Relaxed structures: Fm-3m Pt(111) on Ama2 Sr2GeSe4(010)

11 cells of Pt(111) on 1 of Sr2GeSe4(010), with [2-31] along [001]; the film is strained by +4.7% and −0.9% in the plane and −2.4% along its normal. The learned potential PET-MAD placed the film on the substrate, for up to three pairs of terminations. DFT then relaxed up to 6 Å on each side of the interface, with the rest of the substrate held and the rest of the film rigid, and the same atoms of each slab alone.

The interface (Ge8Pt66Se32Sr16), relaxed in r2SCAN+rVV10:
122
Lattice="7.4389 0 0 0 10.2944 0 0 0 46.08" pbc="T T F"
Sr 0.286 0.104 6.601
Se 5.981 2.559 6.718
Se 1.189 7.544 6.676
Sr 3.903 7.481 8.117
Se 2.924 4.494 8.216
Se 2.708 0.74 8.263
Ge 4.27 2.562 8.312
Ge 0.185 7.567 8.834
Se 6.202 9.454 8.935
Se 6.27 5.707 9.084
Sr 0.462 3.074 9.249
Se 5.234 2.413 10.48
Se 1.916 7.646 10.482
Sr 3.647 10.262 11.249
Sr 3.89 5.057 11.29
Se 1.979 2.574 11.985
Se 5.119 7.721 12.047
Sr 0.406 7.721 13.264
Se 6.375 0.625 13.549
Se 6.375 4.522 13.549
Ge 0.275 2.574 13.632
Ge 3.994 7.721 14.144
Se 2.655 5.773 14.228
Se 2.655 9.669 14.228
Sr 4.126 2.574 14.512
Se 1.399 2.574 15.729
Se 5.699 7.721 15.792
Sr 0.002 0 16.528
Sr 0.002 5.147 16.528
Se 5.699 2.574 17.265
Se 1.399 7.721 17.327
Sr 4.126 7.721 18.544
Se 2.655 0.625 18.828
Se 2.655 4.522 18.828
Ge 3.994 2.574 18.912
Ge 0.275 7.721 19.424
Se 6.375 5.773 19.508
Se 6.375 9.669 19.508
Sr 0.406 2.574 19.792
Se 5.119 2.574 21.009
Se 1.979 7.721 21.071
Sr 3.699 5.142 21.848
Sr 3.946 10.159 21.797
Se 1.845 2.231 22.674
Se 4.927 7.526 23.534
Se 5.8 4.02 23.821
Sr 0.46 8.213 23.815
Ge 7.297 2.202 24.01
Se 6.007 0.279 24.072
Se 2.206 5.677 24.434
Sr 3.821 2.243 25.572
Ge 3.578 7.229 25.709
Se 2.621 9.499 25.735
Sr 7.401 4.901 26.006
Se 0.505 1.848 26.643
Se 6.654 7.723 26.784
Pt 3.591 6.781 28.13
Pt 2.724 9.73 28.203
Pt 4.188 4.063 28.272
Pt 5.308 8.947 28.335
Pt 0.066 0.206 28.435
Pt 4.802 1.316 28.425
Pt 2.218 2.247 28.357
Pt 6.792 3.187 28.381
Pt 0.988 7.705 28.395
Pt 1.568 4.946 28.504
Pt 6.171 5.919 28.451
Pt 2.446 8.049 30.548
Pt 1.754 0.55 30.601
Pt 3.717 2.515 30.606
Pt 5.836 4.332 30.589
Pt 3.167 5.31 30.627
Pt 5.105 7.205 30.616
Pt 7.147 8.992 30.605
Pt 4.408 9.957 30.595
Pt 6.47 1.498 30.655
Pt 1.054 3.392 30.668
Pt 0.399 6.219 30.67
Pt 3.347 0.891 32.807
Pt 0.656 1.798 32.818
Pt 5.379 2.753 32.795
Pt 2.688 3.701 32.827
Pt 7.409 4.63 32.841
Pt 4.737 5.562 32.813
Pt 2.017 6.5 32.824
Pt 6.729 7.451 32.819
Pt 4.013 8.372 32.811
Pt 1.335 9.284 32.809
Pt 6.038 10.229 32.825
Pt 0.23 0.241 35.002
Pt 4.964 1.177 35.002
Pt 2.259 2.112 35.002
Pt 6.993 3.048 35.002
Pt 4.288 3.984 35.002
Pt 1.583 4.92 35.002
Pt 6.317 5.856 35.002
Pt 3.612 6.792 35.002
Pt 0.907 7.728 35.002
Pt 5.641 8.664 35.002
Pt 2.935 9.599 35.002
Pt 1.832 0.54 37.192
Pt 6.565 1.476 37.192
Pt 3.86 2.411 37.192
Pt 1.155 3.347 37.192
Pt 5.889 4.283 37.192
Pt 3.184 5.219 37.192
Pt 0.479 6.155 37.192
Pt 5.213 7.091 37.192
Pt 2.508 8.026 37.192
Pt 7.242 8.962 37.192
Pt 4.537 9.898 37.192
Pt 3.431 0.841 39.423
Pt 0.726 1.777 39.423
Pt 5.46 2.713 39.423
Pt 2.754 3.649 39.423
Pt 0.049 4.584 39.423
Pt 4.783 5.52 39.423
Pt 2.078 6.456 39.423
Pt 6.812 7.392 39.423
Pt 4.107 8.328 39.423
Pt 1.402 9.264 39.423
Pt 6.136 10.2 39.423

The strained slab of Fm-3m Pt(111) alone (Pt66), relaxed in r2SCAN+rVV10:
66
Lattice="7.4389 0 0 0 10.2944 0 0 0 25.6" pbc="T T F"
Pt 0.061 0.25 7.328
Pt 4.795 1.185 7.328
Pt 2.089 2.122 7.328
Pt 6.822 3.059 7.328
Pt 4.117 3.993 7.328
Pt 1.411 4.931 7.328
Pt 6.145 5.867 7.328
Pt 3.443 6.8 7.327
Pt 0.739 7.735 7.328
Pt 5.468 8.675 7.329
Pt 2.762 9.612 7.328
Pt 1.678 0.542 9.548
Pt 6.412 1.477 9.547
Pt 3.707 2.413 9.547
Pt 1.002 3.349 9.547
Pt 5.735 4.285 9.547
Pt 3.031 5.22 9.547
Pt 0.325 6.156 9.547
Pt 5.059 7.093 9.547
Pt 2.355 8.028 9.546
Pt 7.089 8.963 9.546
Pt 4.383 9.9 9.547
Pt 3.287 0.833 11.721
Pt 0.581 1.769 11.721
Pt 5.315 2.704 11.721
Pt 2.61 3.64 11.721
Pt 7.344 4.576 11.721
Pt 4.639 5.512 11.721
Pt 1.935 6.448 11.721
Pt 6.668 7.384 11.721
Pt 3.963 8.32 11.721
Pt 1.258 9.255 11.721
Pt 5.992 10.191 11.721
Pt 0.162 0.183 13.898
Pt 4.896 1.119 13.898
Pt 2.191 2.055 13.898
Pt 6.925 2.99 13.898
Pt 4.22 3.926 13.898
Pt 1.514 4.862 13.898
Pt 6.248 5.798 13.898
Pt 3.543 6.734 13.898
Pt 0.838 7.67 13.898
Pt 5.572 8.606 13.898
Pt 2.867 9.541 13.898
Pt 1.763 0.482 16.088
Pt 6.497 1.418 16.088
Pt 3.792 2.353 16.088
Pt 1.087 3.289 16.088
Pt 5.821 4.225 16.088
Pt 3.116 5.161 16.088
Pt 0.411 6.097 16.088
Pt 5.144 7.033 16.088
Pt 2.439 7.969 16.088
Pt 7.173 8.904 16.088
Pt 4.468 9.84 16.088
Pt 3.362 0.783 18.319
Pt 0.657 1.719 18.319
Pt 5.391 2.655 18.319
Pt 2.686 3.591 18.319
Pt 7.42 4.527 18.319
Pt 4.715 5.463 18.319
Pt 2.01 6.398 18.319
Pt 6.744 7.334 18.319
Pt 4.038 8.27 18.319
Pt 1.333 9.206 18.319
Pt 6.067 10.142 18.319
